Relaxed surfaces of CsSn7Se8S6 (R-3)

Miller indices refer to the conventional cell with roughly a = 10.0 Å, c = 25.0 Å. A slab's termination, or an adsorbate's site, needn't be the most stable one. Unless it was free, the lattice is the bulk crystal's, which may come from another functional.

A (2-1-13) slab (3 Cs, 18 S, 24 Se and 21 Sn atoms), relaxed in r2SCAN+rVV10 with the first 24 atoms held:
66
Lattice="10.1644 0 0 4.8911 16.564 0 0 0 29.0118" pbc="T T F"
Se 12.555 15.538 12.253
Se 6.002 14.075 12.474
Sn 0 0 12.647
Se 9.053 2.489 12.819
Se 2.5 1.026 13.04
Sn 1.368 3.464 13.287
Se 10.434 5.923 13.491
S 3.712 4.489 13.725
Sn 2.755 6.906 13.883
S 12.032 9.351 13.973
Se 5.259 7.848 14.24
Sn 4.229 10.339 14.458
S 13.401 12.735 14.569
Cs 9.973 12.062 14.789
S 6.545 11.389 15.008
Sn 5.554 13.785 15.12
Se 14.687 16.276 15.338
S 7.914 14.772 15.604
Sn 2.136 0.654 15.694
S 1.18 3.071 15.853
Se 4.622 1.637 16.086
Sn 3.523 4.096 16.291
Se 2.391 6.534 16.537
Se 6.002 5.071 16.759
Se 9.815 11.27 7.662
Se 11.138 6.659 8.009
Se 10.952 14.844 8.407
Sn 10.754 9.068 8.482
Se 13.108 10.076 8.812
Sn 11.774 12.469 9.026
S 7.287 1.738 9.327
S 14.062 13.527 9.486
Sn 12.907 15.939 9.69
Se 0.344 0.378 9.855
S 8.556 5.064 10.03
Sn 9.335 2.771 10.273
Cs 5.172 4.316 10.504
S 1.612 3.786 10.663
Sn 10.744 6.155 10.688
Se 9.875 8.784 10.919
S 3.016 7.136 11.316
Sn 12.45 9.6 11.462
S 11.381 12.06 11.472
Se 4.724 10.649 11.868
Sn 13.737 13.093 12.003
Sn 4.858 7.632 16.965
Se 3.644 10.209 17.025
Se 7.493 8.719 17.425
Sn 6.111 11.055 17.537
Se 5.19 13.569 17.77
S 8.518 12.017 18.146
S 1.888 0.405 18.329
Sn 7.715 14.531 18.37
Sn 4.301 1.411 18.659
S 3.194 3.722 18.818
Cs 9.64 3.023 18.906
Se 10.079 15.571 18.86
Sn 5.729 4.814 19.324
S 6.181 2.497 19.945
Sn 7.002 8.121 19.907
S 5.587 10.522 19.998
S 7.918 5.81 20.054
Se 4.596 7.047 20.055
Sn 7.726 11.584 20.48
Se 7.369 13.968 21.055
Se 8.713 9.426 21.399

A (4-1-32) slab (5 Cs, 30 S, 40 Se and 35 Sn atoms), relaxed in r2SCAN+rVV10 with the first 42 atoms held:
110
Lattice="10.1644 0 0 0.7645 30.1632 0 0 0 28.9725" pbc="T T F"
Se 0.652 11.96 12.21
Sn 9.179 17.737 12.447
Se 5.386 26.568 12.376
Se 2.773 8.866 12.491
Sn 1.045 14.568 12.795
S 7.31 23.3 12.777
Se 4.905 5.72 12.895
Sn 3.137 11.465 13.146
S 9.367 20.246 13.112
S 7.141 2.749 13.215
Se 1.494 17.168 13.366
Sn 5.273 8.365 13.469
Cs 10.738 23.447 13.469
Se 9.818 29.725 13.573
S 3.405 13.981 13.724
Sn 7.409 5.265 13.793
S 1.944 26.647 13.827
Se 5.642 11.01 14.044
Sn 9.502 2.162 14.144
S 4.001 23.593 14.162
Se 7.774 7.864 14.447
Sn 2.133 29.156 14.492
Se 5.925 20.325 14.563
Se 9.895 4.77 14.729
Se 8.046 17.231 14.844
Sn 4.287 26.101 14.8
S 1.654 1.502 15.13
Sn 6.318 22.933 15.147
Se 10.178 14.085 15.248
Sn 8.411 19.83 15.498
S 4.476 28.611 15.465
S 2.25 11.114 15.567
Se 6.767 25.532 15.719
Cs 5.082 1.648 15.822
Sn 10.547 16.73 15.822
Se 4.162 7.927 15.926
Sn 2.518 13.63 16.146
S 8.679 22.346 16.077
S 6.453 4.849 16.18
Se 0.751 19.375 16.396
S 8.51 1.794 16.514
Sn 4.611 10.527 16.497
Se 6.081 19.726 7.538
Se 9.93 13.216 8.284
S 7.645 16.224 8.338
S 1.978 10.184 8.664
Sn 6.154 21.786 9.023
Se 5.947 24.262 9.111
S 3.668 6.965 9.243
Sn 7.842 18.574 9.162
Se 6.014 3.909 9.269
Sn 9.715 15.459 9.508
Se 7.942 0.707 9.813
Sn 1.738 12.407 9.83
Se 10.393 18.004 9.883
Se 8.488 21.262 9.952
Se 0.939 27.857 9.966
Sn 3.754 9.274 10.102
Sn 5.692 6.15 10.46
S 2.036 14.932 10.452
Cs 9.853 8.525 10.761
Se 6.305 8.769 10.787
S 4.136 11.831 10.766
S 2.638 24.666 10.82
Sn 7.928 3.077 10.851
Cs 5.473 15.098 11.024
Se 4.634 21.277 11.09
Sn 10.808 30.141 11.157
S 8.244 5.603 11.388
S 6.793 18.324 11.445
Sn 2.825 27.027 11.517
Se 0.37 2.594 11.636
Sn 4.902 23.989 11.637
S 8.861 15.115 11.821
Sn 7.067 20.822 12.217
Se 3.25 29.692 12.151
Se 2.944 16.266 16.651
Sn 6.646 7.315 16.918
Se 1.007 28.73 16.945
Se 5.058 13.201 16.965
Se 3.138 25.574 17.128
S 6.973 9.941 17.338
Sn 0.791 1.224 17.445
Sn 8.753 4.235 17.385
Se 5.228 22.467 17.588
S 7.488 19.426 17.819
Sn 3.559 28.229 17.784
S 8.959 6.797 17.863
Sn 5.741 25.1 18.125
Cs 10.358 9.994 18.334
Se 0.952 3.578 18.368
Se 9.529 16.287 18.351
Sn 7.802 21.944 18.436
S 1.595 13.298 18.482
S 2.825 0.387 18.608
S 3.644 10.305 18.802
Sn 9.997 18.908 18.802
Sn 1.987 15.945 19.074
Se 7.173 3.808 19.313
Se 5.473 27.396 19.299
Se 5.526 7.15 19.37
Sn 4.02 12.84 19.357
Se 7.79 24.323 19.49
Sn 6.232 9.715 19.741
S 1.873 18.21 20.007
Se 9.668 21.126 20.038
Sn 8.001 6.399 20.338
S 3.744 15.04 20.483
S 8.225 9.113 20.881
Se 5.909 12.005 20.883
